Relaxed crystal structures

Rb3Au6Hg (Cmmm), relaxed in r2SCAN:
{"group": "Cmmm", "cell": {"a": 5.646, "b": 13.817, "c": 7.228}, "sites": [["Rb", "2a", 0, 0, 0], ["Rb", "4j", 0, 0.1701, 0.5], ["Au", "4e", 0.25, 0.25, 0], ["Au", "8n", 0, 0.389, 0.1965], ["Hg", "2c", 0.5, 0, 0.5]]}

Rb2Au3Tl (Pmma), relaxed in r2SCAN:
{"group": "Pmma", "cell": {"a": 5.72, "b": 6.835, "c": 9.119}, "sites": [["Au", "2a", 0, 0, 0], ["Au", "4k", 0.25, 0.2086, 0.2151], ["Tl", "2f", 0.25, 0.5, 0.4264], ["Rb", "2f", 0.25, 0.5, 0.8683], ["Rb", "2e", 0.25, 0, 0.629]]}

RbK2Au7 (Cmmm), relaxed in r2SCAN:
{"group": "Cmmm", "cell": {"a": 5.548, "b": 13.442, "c": 7.253}, "sites": [["Rb", "2a", 0, 0, 0], ["K", "4j", 0, 0.1624, 0.5], ["Au", "4e", 0.25, 0.25, 0], ["Au", "8n", 0, 0.391, 0.1985], ["Au", "2c", 0.5, 0, 0.5]]}

Rb3Pd2Au5 (Cmmm), relaxed in r2SCAN:
{"group": "Cmmm", "cell": {"a": 5.6, "b": 13.026, "c": 7.324}, "sites": [["Rb", "2a", 0, 0, 0], ["Rb", "4j", 0, 0.164, 0.5], ["Pd", "4e", 0.25, 0.25, 0], ["Au", "8n", 0, 0.3905, 0.1928], ["Au", "2c", 0.5, 0, 0.5]]}

RbK2Pd2Au5 (Cmmm), relaxed in r2SCAN:
{"group": "Cmmm", "cell": {"a": 5.52, "b": 13.017, "c": 7.291}, "sites": [["Rb", "2a", 0, 0, 0], ["K", "4j", 0, 0.1645, 0.5], ["Pd", "4e", 0.25, 0.25, 0], ["Au", "8n", 0, 0.3893, 0.1955], ["Au", "2c", 0.5, 0, 0.5]]}

Rb2PtAu2 (Immm), relaxed in r2SCAN:
{"group": "Immm", "cell": {"a": 4.697, "b": 5.496, "c": 10.728}, "sites": [["Pt", "2a", 0, 0, 0], ["Au", "4h", 0.5, 0.2528, 0], ["Rb", "4j", 0, 0.5, 0.2017]]}

RbK2Ag2Au5 (Cmmm), relaxed in r2SCAN:
{"group": "Cmmm", "cell": {"a": 5.568, "b": 13.594, "c": 7.216}, "sites": [["Rb", "2a", 0, 0, 0], ["K", "4j", 0, 0.1616, 0.5], ["Ag", "4e", 0.25, 0.25, 0], ["Au", "8n", 0, 0.3905, 0.197], ["Au", "2c", 0.5, 0, 0.5]]}

Rb2K2Au9 (R-3m), relaxed in r2SCAN:
{"group": "R-3m", "cell": {"a": 5.661, "c": 36.278}, "sites": [["Au", "3a", 0, 0, 0], ["Au", "18h", 0.1635, 0.8365, 0.0706], ["Au", "6c", 0, 0, 0.4647], ["Rb", "6c", 0, 0, 0.3154], ["K", "6c", 0, 0, 0.1989]]}

Rb4Au9 (R-3m), relaxed in r2SCAN:
{"group": "R-3m", "cell": {"a": 5.748, "c": 35.69}, "sites": [["Au", "3a", 0, 0, 0], ["Au", "18h", 0.1631, 0.8369, 0.0695], ["Au", "6c", 0, 0, 0.464], ["Rb", "6c", 0, 0, 0.3151], ["Rb", "6c", 0, 0, 0.1962]]}

Rb2K2Au9 (R-3m), relaxed in r2SCAN:
{"group": "R-3m", "cell": {"a": 5.692, "c": 35.317}, "sites": [["Au", "3a", 0, 0, 0], ["Au", "18h", 0.1648, 0.8352, 0.0672], ["Au", "6c", 0, 0, 0.4635], ["K", "6c", 0, 0, 0.315], ["Rb", "6c", 0, 0, 0.197]]}

RbKAu5 (R-3m), relaxed in r2SCAN:
{"group": "R-3m", "cell": {"a": 5.632, "c": 42.28}, "sites": [["Au", "6c", 0, 0, 0.0305], ["Au", "18h", 0.1664, 0.8336, 0.0837], ["Au", "6c", 0, 0, 0.4697], ["Rb", "6c", 0, 0, 0.305], ["K", "6c", 0, 0, 0.1979]]}

RbKPt3Au2 (R-3m), no spin, relaxed in r2SCAN:
{"group": "R-3m", "cell": {"a": 5.38, "c": 42.155}, "sites": [["Au", "6c", 0, 0, 0.0306], ["Pt", "18h", 0.1666, 0.8334, 0.0836], ["Au", "6c", 0, 0, 0.4697], ["Rb", "6c", 0, 0, 0.3049], ["K", "6c", 0, 0, 0.1988]]}

RbNaAu5 (R-3m), relaxed in r2SCAN:
{"group": "R-3m", "cell": {"a": 5.55, "c": 42.405}, "sites": [["Au", "6c", 0, 0, 0.0305], ["Au", "18h", 0.1659, 0.8341, 0.0844], ["Au", "6c", 0, 0, 0.47], ["Rb", "6c", 0, 0, 0.3049], ["Na", "6c", 0, 0, 0.205]]}
